Relaxed crystal structures

Mg3CdS4 (P-43m), relaxed in HSE06:
{"group": "P-43m", "cell": {"a": 5.714}, "sites": [["Mg", "3c", 0, 0.5, 0.5], ["Cd", "1a", 0, 0, 0], ["S", "4e", 0.2567, 0.2567, 0.2567]]}
